Relaxed structures from a DFT study of B on Ge's site next to a vacancy of Si in SiGe (F-43m)

They can include metastable forms and reference structures, such as a clean host or a free molecule. Learned potentials proposed many of the starting structures, and made any amorphous part.

A periodic cell (BGe107Si107, charge -1, net moment 2 μB), relaxed in HSE06:
215
Lattice="-0.0001 0 -16.6403 16.6402 0 0.0001 0 -16.6402 0" pbc="T T T"
Ge 8.336 -13.883 -16.625
Ge 5.556 -11.103 -16.638
B 10.774 -16.32 -16.321
Si 12.307 -15.372 -15.372
Si 9.825 -1.214 -15.372
Si 1.374 -15.262 -15.262
Si 4.153 -12.479 -15.256
Si 15.212 -12.526 -15.268
Si 1.372 -9.714 -15.261
Si 6.933 -9.699 -15.256
Si 12.478 -9.706 -15.257
Si 4.167 -6.918 -15.261
Si 9.715 -6.92 -15.262
Si 15.246 -6.92 -15.261
Si 1.373 -4.152 -15.262
Si 6.979 -4.118 -15.268
Si 12.5 -4.094 -15.32
Si 4.159 -1.385 -15.257
Si 15.188 -1.406 -15.32
Si 6.926 -15.246 -15.247
Si 9.699 -12.473 -15.247
Ge 8.336 -16.624 -13.883
Ge 5.536 -13.861 -13.862
Ge 11.077 -13.883 -13.884
Ge 16.627 -13.875 -13.875
Ge 2.765 -11.092 -13.869
Ge 8.315 -11.083 -13.862
Ge 13.863 -11.103 -13.877
Ge 5.545 -8.311 -13.869
Ge 11.094 -8.313 -13.872
Ge 16.632 -8.315 -13.875
Ge 2.768 -5.538 -13.875
Ge 8.328 -5.533 -13.875
Ge 13.852 -5.512 -13.899
Ge 5.556 -2.77 -13.877
Ge 16.606 -2.759 -13.899
Ge 11.099 -2.709 -13.935
Ge 2.766 -0.001 -13.872
Ge 13.803 -0.005 -13.935
Si 4.153 -15.256 -12.48
Si 15.212 -15.268 -12.526
Si 9.699 -15.246 -12.473
Si 1.376 -12.486 -12.486
Si 6.93 -12.477 -12.477
Si 12.479 -12.495 -12.496
Si 4.157 -9.704 -12.484
Si 9.709 -9.699 -12.48
Si 15.249 -9.71 -12.489
Si 1.385 -6.932 -12.488
Si 6.939 -6.923 -12.486
Si 12.482 -6.916 -12.498
Si 4.164 -4.155 -12.489
Si 15.248 -4.154 -12.494
Si 9.721 -4.118 -12.526
Si 1.369 -1.388 -12.498
Si 6.949 -1.386 -12.496
Si 12.478 -1.385 -12.491
Ge 5.556 -16.637 -11.103
Ge 2.765 -13.869 -11.093
Ge 8.315 -13.861 -11.084
Ge 13.863 -13.877 -11.103
Ge 5.543 -11.09 -11.091
Ge 11.091 -11.103 -11.103
Ge 16.635 -11.095 -11.096
Ge 2.771 -8.318 -11.096
Ge 8.322 -8.311 -11.092
Ge 13.862 -8.317 -11.105
Ge 5.549 -5.541 -11.096
Ge 11.094 -5.522 -11.118
Ge 16.636 -5.543 -11.104
Ge 2.77 -2.768 -11.106
Ge 8.33 -2.77 -11.103
Ge 13.864 -2.77 -11.1
Ge 11.094 0 -11.097
Ge 16.615 0 -11.118
Si 1.372 -15.26 -9.714
Si 6.933 -15.256 -9.7
Si 12.479 -15.257 -9.706
Si 4.157 -12.483 -9.705
Si 9.709 -12.48 -9.7
Si 15.249 -12.489 -9.711
Si 1.385 -9.709 -9.71
Si 6.936 -9.704 -9.705
Si 12.48 -9.712 -9.713
Si 4.162 -6.931 -9.709
Si 9.714 -6.918 -9.714
Si 15.252 -6.935 -9.714
Si 1.388 -4.159 -9.715
Si 6.942 -4.155 -9.711
Si 12.48 -4.155 -9.71
Si 4.166 -1.387 -9.713
Si 9.71 -1.385 -9.706
Si 15.249 -1.386 -9.71
Ge 5.545 -13.868 -8.312
Ge 11.094 -13.872 -8.313
Ge 16.632 -13.875 -8.315
Ge 2.771 -11.095 -8.318
Ge 8.322 -11.092 -8.312
Ge 13.862 -11.105 -8.317
Ge 5.549 -8.318 -8.318
Ge 11.095 -8.32 -8.32
Ge 16.638 -8.322 -8.323
Ge 2.776 -5.545 -8.323
Ge 8.328 -5.538 -8.316
Ge 13.867 -5.548 -8.325
Ge 0.001 -2.774 -8.325
Ge 5.558 -2.769 -8.317
Ge 11.098 -2.769 -8.315
Ge 2.773 -0.001 -8.32
Ge 8.325 0 -8.313
Ge 13.863 -0.004 -8.315
Si 4.167 -15.26 -6.919
Si 9.715 -15.262 -6.921
Si 15.245 -15.261 -6.92
Si 1.385 -12.487 -6.932
Si 6.939 -12.486 -6.923
Si 12.482 -12.497 -6.916
Si 4.162 -9.709 -6.932
Si 9.713 -9.714 -6.919
Si 15.252 -9.714 -6.935
Si 1.389 -6.935 -6.936
Si 6.941 -6.931 -6.932
Si 12.482 -6.929 -6.929
Si 4.167 -4.159 -6.935
Si 9.714 -4.152 -6.92
Si 15.255 -4.161 -6.937
Si 1.382 -1.388 -6.929
Si 6.95 -1.388 -6.916
Si 12.483 -1.389 -6.918
Ge 2.768 -13.875 -5.539
Ge 8.328 -13.875 -5.534
Ge 13.852 -13.898 -5.513
Ge 5.549 -11.095 -5.542
Ge 11.094 -11.118 -5.522
Ge 16.636 -11.103 -5.543
Ge 2.776 -8.322 -5.545
Ge 8.328 -8.315 -5.538
Ge 13.867 -8.325 -5.548
Ge 0.003 -5.549 -5.55
Ge 5.557 -5.543 -5.543
Ge 11.106 -5.53 -5.531
Ge 2.778 -2.774 -5.548
Ge 8.351 -2.758 -5.513
Ge 13.876 -2.782 -5.541
Ge 5.571 0 -5.522
Ge 11.097 -0.004 -5.522
Ge 16.624 -0.013 -5.531
Si 1.373 -15.261 -4.153
Si 4.164 -12.489 -4.155
Si 15.247 -12.494 -4.154
Si 1.388 -9.714 -4.159
Si 6.942 -9.71 -4.155
Si 12.48 -9.71 -4.156
Si 4.167 -6.935 -4.159
Si 9.714 -6.919 -4.153
Si 15.255 -6.937 -4.161
Si 1.39 -4.161 -4.161
Si 6.947 -4.154 -4.155
Si 4.163 -1.386 -4.156
Si 6.979 -15.268 -4.119
Si 12.501 -15.32 -4.094
Si 9.721 -12.526 -4.119
Si 12.477 -4.127 -4.127
Si 9.774 -1.408 -4.094
Si 15.22 -1.383 -4.127
Ge 5.556 -13.877 -2.77
Ge 16.606 -13.898 -2.759
Ge 2.77 -11.105 -2.769
Ge 8.33 -11.103 -2.77
Ge 13.864 -11.099 -2.771
Ge 0.001 -8.325 -2.774
Ge 5.558 -8.317 -2.769
Ge 11.098 -8.315 -2.77
Ge 2.778 -5.548 -2.774
Ge 8.351 -5.512 -2.759
Ge 13.875 -5.54 -2.783
Ge 5.553 -2.77 -2.771
Ge 16.634 -2.782 -2.783
Ge 2.768 -0.004 -2.77
Ge 11.099 -13.935 -2.71
Ge 8.388 -0.006 -2.71
Ge 11.274 -2.647 -2.648
Ge 13.741 -0.181 -2.647
Si 4.159 -15.257 -1.385
Si 15.188 -15.32 -1.408
Si 1.369 -12.497 -1.389
Si 6.949 -12.495 -1.386
Si 12.478 -12.491 -1.385
Si 4.166 -9.712 -1.387
Si 9.71 -9.705 -1.385
Si 15.249 -9.71 -1.387
Si 1.382 -6.929 -1.389
Si 6.95 -6.916 -1.389
Si 12.483 -6.919 -1.389
Si 4.163 -4.155 -1.387
Si 9.773 -4.094 -1.408
Si 15.22 -4.126 -1.384
Si 1.372 -1.389 -1.389
Si 6.944 -1.385 -1.385
Si 9.826 -15.372 -1.214
Ge 13.741 -2.648 -0.179
Ge 2.766 -13.872 -0.001
Ge 13.803 -13.935 -0.006
Ge 11.094 -11.097 -0.001
Ge 16.616 -11.118 0
Ge 2.773 -8.32 -0.002
Ge 8.325 -8.313 -0.001
Ge 13.863 -8.315 -0.005
Ge 5.571 -5.522 0
Ge 11.097 -5.522 -0.004
Ge 16.624 -5.53 -0.013
Ge 2.769 -2.769 -0.005
Ge 8.388 -2.709 -0.006
Ge 5.55 0 -0.001
Ge 16.616 -0.003 -0.004

A periodic cell (BGe107Si107, charge -1, net moment 2 μB), relaxed in HSE06:
215
Lattice="-0.0001 0 -16.6403 16.6402 0 0.0001 0 -16.6402 0" pbc="T T T"
Ge 16.615 -16.637 -16.638
Ge 2.767 -13.871 -16.637
Ge 8.387 -13.931 -16.636
Ge 11.096 -11.118 -16.638
Ge 16.623 -11.11 -16.629
Ge 13.862 -8.325 -16.637
Ge 13.802 -2.705 -16.636
Ge 13.741 -13.992 -16.463
Si 9.824 -1.268 -15.428
Si 1.371 -15.251 -15.253
Si 6.943 -15.255 -15.257
Si 4.162 -12.485 -15.256
Si 15.22 -12.513 -15.258
Si 1.381 -9.711 -15.254
Si 6.95 -9.725 -15.253
Si 12.482 -9.722 -15.253
Si 4.165 -6.928 -15.255
Si 9.709 -6.935 -15.257
Si 15.248 -6.93 -15.256
Si 1.368 -4.143 -15.254
Si 6.948 -4.145 -15.256
Si 12.477 -4.149 -15.257
Si 4.158 -1.384 -15.257
Si 9.772 -12.546 -15.235
Si 15.186 -1.32 -15.234
Ge 13.739 -16.459 -13.995
Ge 11.273 -13.993 -13.994
Ge 2.767 -16.636 -13.873
Ge 8.387 -16.635 -13.932
Ge 5.552 -13.87 -13.871
Ge 16.633 -13.858 -13.859
Ge 2.777 -11.092 -13.868
Ge 8.35 -11.128 -13.883
Ge 13.875 -11.1 -13.86
Ge 0 -8.315 -13.868
Ge 5.558 -8.323 -13.873
Ge 11.097 -8.325 -13.872
Ge 2.769 -5.535 -13.873
Ge 8.329 -5.537 -13.872
Ge 13.863 -5.541 -13.871
Ge 5.555 -2.763 -13.872
Ge 11.098 -2.705 -13.932
Ge 16.605 -2.742 -13.883
Si 4.162 -15.254 -12.486
Si 15.219 -15.257 -12.515
Si 9.772 -15.233 -12.547
Si 1.389 -12.479 -12.481
Si 6.946 -12.486 -12.488
Si 12.476 -12.513 -12.515
Si 4.166 -9.705 -12.483
Si 9.713 -9.721 -12.49
Si 15.254 -9.703 -12.481
Si 1.387 -6.926 -12.483
Si 6.941 -6.93 -12.487
Si 12.479 -6.93 -12.486
Si 4.163 -4.151 -12.487
Si 9.72 -4.114 -12.524
Si 15.247 -4.146 -12.488
Si 1.372 -1.379 -12.49
Si 6.978 -1.372 -12.524
Si 12.5 -1.32 -12.548
Ge 11.096 -16.637 -11.119
Ge 16.623 -16.628 -11.112
Ge 2.777 -13.867 -11.094
Ge 8.35 -13.882 -11.129
Ge 13.875 -13.858 -11.101
Ge 0.002 -11.091 -11.093
Ge 5.556 -11.097 -11.099
Ge 11.105 -11.11 -11.112
Ge 2.775 -8.318 -11.097
Ge 8.327 -8.325 -11.104
Ge 13.866 -8.315 -11.094
Ge 5.548 -5.545 -11.101
Ge 11.093 -5.522 -11.12
Ge 16.635 -5.537 -11.099
Ge 2.767 -2.766 -11.104
Ge 8.327 -2.765 -11.108
Ge 13.851 -2.742 -11.129
Ge 5.57 0 -11.12
Si 1.381 -15.252 -9.713
Si 6.95 -15.252 -9.726
Si 12.482 -15.251 -9.723
Si 4.166 -12.482 -9.707
Si 9.713 -12.488 -9.722
Si 15.254 -12.479 -9.705
Si 1.388 -9.705 -9.706
Si 6.94 -9.709 -9.71
Si 12.481 -9.711 -9.713
Si 4.161 -6.931 -9.71
Si 9.713 -6.926 -9.724
Si 15.251 -6.926 -9.707
Si 1.384 -4.153 -9.71
Si 6.938 -4.155 -9.719
Si 12.481 -4.143 -9.726
Si 4.166 -1.38 -9.724
Si 9.714 -1.378 -9.721
Si 15.245 -1.379 -9.722
Ge 13.862 -16.636 -8.327
Ge 0 -13.867 -8.317
Ge 5.558 -13.872 -8.325
Ge 11.097 -13.871 -8.327
Ge 2.775 -11.095 -8.32
Ge 8.327 -11.102 -8.327
Ge 13.866 -11.092 -8.317
Ge 5.548 -8.322 -8.324
Ge 11.094 -8.32 -8.322
Ge 16.637 -8.318 -8.32
Ge 2.77 -5.545 -8.324
Ge 8.321 -5.548 -8.33
Ge 13.861 -5.535 -8.325
Ge 5.544 -2.772 -8.33
Ge 11.093 -2.769 -8.329
Ge 16.631 -2.766 -8.327
Ge 2.772 0.001 -8.322
Ge 8.324 0.001 -8.329
Si 4.165 -15.254 -6.93
Si 9.709 -15.255 -6.936
Si 15.248 -15.254 -6.932
Si 1.387 -12.482 -6.928
Si 6.941 -12.485 -6.931
Si 12.479 -12.485 -6.932
Si 4.161 -9.709 -6.933
Si 9.713 -9.722 -6.928
Si 15.251 -9.705 -6.928
Si 1.384 -6.931 -6.933
Si 6.936 -6.936 -6.938
Si 12.479 -6.928 -6.93
Si 4.157 -4.157 -6.938
Si 9.708 -4.161 -6.942
Si 15.248 -4.151 -6.931
Si 1.371 -1.38 -6.928
Si 6.932 -1.385 -6.942
Si 12.478 -1.384 -6.936
Ge 5.543 -5.55 -5.552
Ge 8.314 -2.779 -5.559
Ge 2.769 -13.872 -5.537
Ge 8.329 -13.871 -5.539
Ge 13.863 -13.87 -5.543
Ge 5.548 -11.099 -5.546
Ge 11.093 -11.118 -5.524
Ge 16.635 -11.097 -5.538
Ge 2.77 -8.322 -5.546
Ge 8.321 -8.329 -5.55
Ge 13.861 -8.323 -5.537
Ge 11.09 -5.537 -5.539
Ge 16.634 -5.545 -5.546
Ge 2.764 -2.772 -5.55
Ge 13.862 -2.763 -5.539
Ge 5.555 -0.003 -5.539
Ge 11.093 0 -5.545
Ge 16.615 0 -5.524
Si 12.478 -15.255 -4.151
Si 4.163 -12.485 -4.153
Si 1.384 -9.709 -4.154
Si 6.938 -9.717 -4.156
Si 4.157 -6.936 -4.159
Si 9.708 -6.941 -4.162
Si 15.248 -6.93 -4.153
Si 1.375 -4.155 -4.156
Si 6.929 -4.163 -4.165
Si 4.152 -1.385 -4.162
Si 9.699 -1.394 -4.169
Si 1.368 -15.252 -4.145
Si 6.948 -15.255 -4.146
Si 9.72 -12.522 -4.116
Si 15.247 -12.486 -4.148
Si 12.481 -9.724 -4.145
Si 12.478 -4.145 -4.146
Si 15.211 -1.372 -4.116
Ge 5.555 -13.871 -2.765
Ge 2.768 -11.102 -2.767
Ge 8.327 -11.107 -2.767
Ge 5.545 -8.329 -2.773
Ge 11.093 -8.327 -2.77
Ge 16.631 -8.325 -2.767
Ge 8.314 -5.557 -2.78
Ge 2.764 -5.548 -2.773
Ge 13.862 -5.537 -2.765
Ge 5.535 -2.779 -2.781
Ge 11.076 -2.757 -2.759
Ge 16.626 -2.765 -2.767
Ge 2.765 0.001 -2.77
Ge 8.335 -0.016 -2.759
Ge 13.802 -16.635 -2.707
Ge 11.098 -13.931 -2.707
Ge 16.605 -13.881 -2.744
Ge 13.852 -11.128 -2.744
Si 4.158 -15.255 -1.385
Si 1.372 -12.488 -1.381
Si 6.978 -12.522 -1.374
Si 4.166 -9.722 -1.382
Si 9.715 -9.72 -1.38
Si 15.245 -9.721 -1.381
Si 1.371 -6.926 -1.382
Si 6.932 -6.941 -1.386
Si 12.478 -6.935 -1.385
Si 4.152 -4.161 -1.386
Si 9.699 -4.167 -1.396
Si 15.211 -4.114 -1.374
Si 1.373 -1.378 -1.38
Si 6.925 -1.394 -1.396
Si 9.824 -15.427 -1.27
Si 15.187 -15.233 -1.322
Si 12.5 -12.546 -1.322
Si 12.306 -1.268 -1.27
B 10.773 -0.32 -0.321
Ge 5.57 -11.118 -0.001
Ge 2.772 -8.32 0
Ge 8.324 -8.327 -0.001
Ge 5.555 -5.537 -0.004
Ge 11.093 -5.543 -0.001
Ge 16.615 -5.522 -0.001
Ge 2.765 -2.769 -0.001
Ge 8.335 -2.757 -0.018
Ge 5.549 0 -0.001
